Relaxed structures: Im-3m Nb(110) on Pmc21 ScAlN2(010) [wurtzite (10-10)]

9 cells of Nb(110) on 4 of ScAlN2(010), with [1-11] along [20-1]; the film is strained by −0.1% and −4.9% in the plane and +4.0% along its normal. The learned potential PET-MAD placed the film on the substrate, for up to three pairs of terminations. DFT then relaxed up to 6 Å on each side of the interface, with the rest of the substrate held and the rest of the film rigid, and the same atoms of each slab alone.

The interface (Al32N64Nb45Sc32), relaxed in r2SCAN+rVV10:
173
Lattice="6.6435 4.9339 0 -6.6435 4.9339 0 0 0 48" pbc="T T F"
N -3.328 2.862 7.35
N -0.006 2.862 7.35
N 3.315 2.862 7.35
Sc -3.328 4.903 7.325
Sc -0.006 4.903 7.325
Sc 3.316 4.903 7.325
N -0.006 7.796 7.35
Sc -0.006 9.837 7.325
Al -1.667 2.433 8.187
Al 1.654 2.433 8.187
Al -1.668 7.367 8.187
Al 1.654 7.367 8.187
N -4.989 5.445 8.332
N -1.667 5.445 8.332
N 1.654 5.445 8.332
N 4.976 5.445 8.332
N -1.666 2.97 10.001
N 1.655 2.97 10.001
N -1.666 7.904 10.001
N 1.655 7.904 10.001
Al -4.988 4.844 10.121
Al -1.666 4.844 10.121
Al 1.656 4.844 10.121
Al 4.978 4.844 10.121
N -0.005 0.309 11.026
N -3.326 5.243 11.026
N -0.005 5.243 11.026
N 3.317 5.243 11.026
Sc -3.325 2.473 11.073
Sc -0.004 2.473 11.073
Sc 3.318 2.473 11.073
Sc -0.004 7.407 11.073
Sc 0 0.003 13.143
Sc -3.322 4.937 13.143
Sc 0 4.937 13.143
Sc 3.322 4.937 13.143
N -3.322 2.775 13.19
N 0 2.775 13.19
N 3.322 2.775 13.19
N 0 7.709 13.19
Al -1.661 2.375 14.118
Al 1.661 2.375 14.118
Al -1.661 7.309 14.118
Al 1.661 7.309 14.118
N -4.983 5.431 14.236
N -1.661 5.431 14.236
N 1.661 5.431 14.236
N 4.983 5.431 14.236
N -1.661 2.964 15.889
N 1.661 2.964 15.889
N -1.661 7.897 15.889
N 1.661 7.897 15.889
Al -4.983 4.842 16.008
Al -1.661 4.842 16.008
Al 1.661 4.842 16.008
Al 4.983 4.842 16.008
N 0 0.308 16.935
N -3.322 5.242 16.935
N 0 5.242 16.935
N 3.322 5.242 16.935
Sc -3.322 2.47 16.983
Sc 0 2.47 16.983
Sc 3.322 2.47 16.983
Sc 0 7.404 16.983
Sc 0 0.003 19.058
N -3.322 2.775 19.106
N 0 2.775 19.106
N 3.322 2.775 19.106
Sc -3.322 4.937 19.058
Sc 0 4.937 19.058
Sc 3.322 4.937 19.058
N 0 7.709 19.106
Al -1.661 2.375 20.033
Al 1.661 2.375 20.033
Al -1.661 7.309 20.033
Al 1.661 7.309 20.033
N -4.983 5.431 20.152
N -1.661 5.431 20.152
N 1.661 5.431 20.152
N 4.983 5.431 20.152
N -1.661 2.964 21.804
N 1.661 2.964 21.804
N -1.661 7.897 21.804
N 1.661 7.897 21.804
Al -4.983 4.842 21.923
Al -1.661 4.842 21.923
Al 1.661 4.842 21.923
Al 4.983 4.842 21.923
N 0 0.308 22.85
Sc -3.322 2.47 22.898
Sc 0 2.47 22.898
Sc 3.322 2.47 22.898
N -3.322 5.242 22.85
N 0 5.242 22.85
N 3.322 5.242 22.85
Sc 0 7.404 22.898
Sc -0.004 0.009 24.978
N -3.322 2.78 24.995
N 0.014 2.776 24.994
N 3.342 2.779 24.994
Sc -3.296 4.948 24.984
Sc 0.009 4.942 24.987
Sc 3.322 4.935 24.978
N -0.001 7.718 24.991
Al -1.653 2.364 25.891
Al 1.687 2.389 25.912
Al -1.649 7.335 25.94
Al 1.649 7.312 25.899
N -4.973 5.446 26.048
N 1.67 5.436 26.102
N 4.966 5.42 26.094
N -1.63 5.457 26.103
N -1.626 2.984 27.607
N 1.596 7.914 27.631
N 1.739 2.996 27.66
N -1.677 7.923 27.699
Al -5.016 4.835 27.821
Al -1.605 4.826 27.884
Al 1.713 4.851 27.892
Al 4.945 4.869 27.92
N 0.003 0.358 28.746
Sc 0.034 2.533 28.682
Sc -3.334 2.602 28.66
N -3.324 5.096 28.752
Sc -3.301 7.278 28.782
Sc -0.009 7.474 28.803
N 0.033 5.165 28.975
N 3.317 5.33 28.997
Nb 0.108 0.454 30.857
Nb -3.458 4.749 30.874
Nb 1.635 5.096 30.865
Nb -0.717 3.522 31.25
Nb 4.489 3.855 31.226
Nb -1.209 6.282 31.234
Nb 3.959 6.595 31.196
Nb 2.116 2.356 31.498
Nb 1.18 7.834 31.486
Nb -1.305 1.211 33.553
Nb 0.846 2.93 33.641
Nb -2.068 3.991 33.556
Nb 3.108 4.522 33.568
Nb -5.004 5.083 33.566
Nb 0.169 5.641 33.559
Nb -2.782 6.735 33.634
Nb 2.429 7.233 33.643
Nb -0.59 8.352 33.629
Nb 0.159 0.694 36.012
Nb 2.373 2.339 36.012
Nb -0.579 3.435 36.012
Nb 4.588 3.983 36.012
Nb -3.532 4.532 36.012
Nb 1.635 5.08 36.012
Nb -1.318 6.176 36.012
Nb 3.85 6.724 36.012
Nb 0.897 7.821 36.012
Nb -1.318 1.246 38.428
Nb 0.896 2.89 38.428
Nb -2.056 3.987 38.428
Nb 3.111 4.535 38.428
Nb -5.009 5.083 38.428
Nb 0.158 5.631 38.428
Nb -2.795 6.728 38.428
Nb 2.373 7.276 38.428
Nb -0.58 8.372 38.428
Nb 0.155 0.697 40.734
Nb 2.37 2.342 40.734
Nb -0.583 3.438 40.734
Nb 4.584 3.987 40.734
Nb -3.536 4.535 40.734
Nb 1.632 5.083 40.734
Nb -1.321 6.179 40.734
Nb 3.846 6.728 40.734
Nb 0.893 7.824 40.734

The strained slab of Im-3m Nb(110) alone (Nb45), relaxed in r2SCAN+rVV10:
45
Lattice="6.6435 4.9339 0 -6.6435 4.9339 0 0 0 23.04" pbc="T T F"
Nb 0.178 0.712 6.766
Nb 2.392 2.356 6.766
Nb -0.56 3.453 6.766
Nb 4.607 4.001 6.766
Nb -3.513 4.549 6.766
Nb 1.654 5.097 6.766
Nb -1.298 6.194 6.766
Nb 3.869 6.742 6.766
Nb 0.916 7.838 6.766
Nb -1.297 1.259 9.101
Nb 0.917 2.904 9.101
Nb -2.036 4 9.101
Nb 3.132 4.548 9.101
Nb -4.988 5.097 9.101
Nb 0.179 5.645 9.101
Nb -2.774 6.741 9.101
Nb 2.393 7.29 9.101
Nb -0.559 8.386 9.101
Nb 0.18 0.712 11.517
Nb 2.394 2.356 11.517
Nb -0.558 3.453 11.517
Nb 4.609 4.001 11.517
Nb -3.511 4.549 11.517
Nb 1.656 5.097 11.517
Nb -1.296 6.194 11.517
Nb 3.871 6.742 11.517
Nb 0.918 7.838 11.517
Nb -1.297 1.263 13.933
Nb 0.918 2.908 13.933
Nb -2.035 4.004 13.933
Nb 3.132 4.552 13.933
Nb -4.988 5.1 13.933
Nb 0.179 5.649 13.933
Nb -2.773 6.745 13.933
Nb 2.394 7.293 13.933
Nb -0.559 8.39 13.933
Nb 0.176 0.715 16.239
Nb 2.391 2.359 16.239
Nb -0.562 3.456 16.239
Nb 4.605 4.004 16.239
Nb -3.514 4.552 16.239
Nb 1.653 5.1 16.239
Nb -1.3 6.197 16.239
Nb 3.867 6.745 16.239
Nb 0.915 7.841 16.239
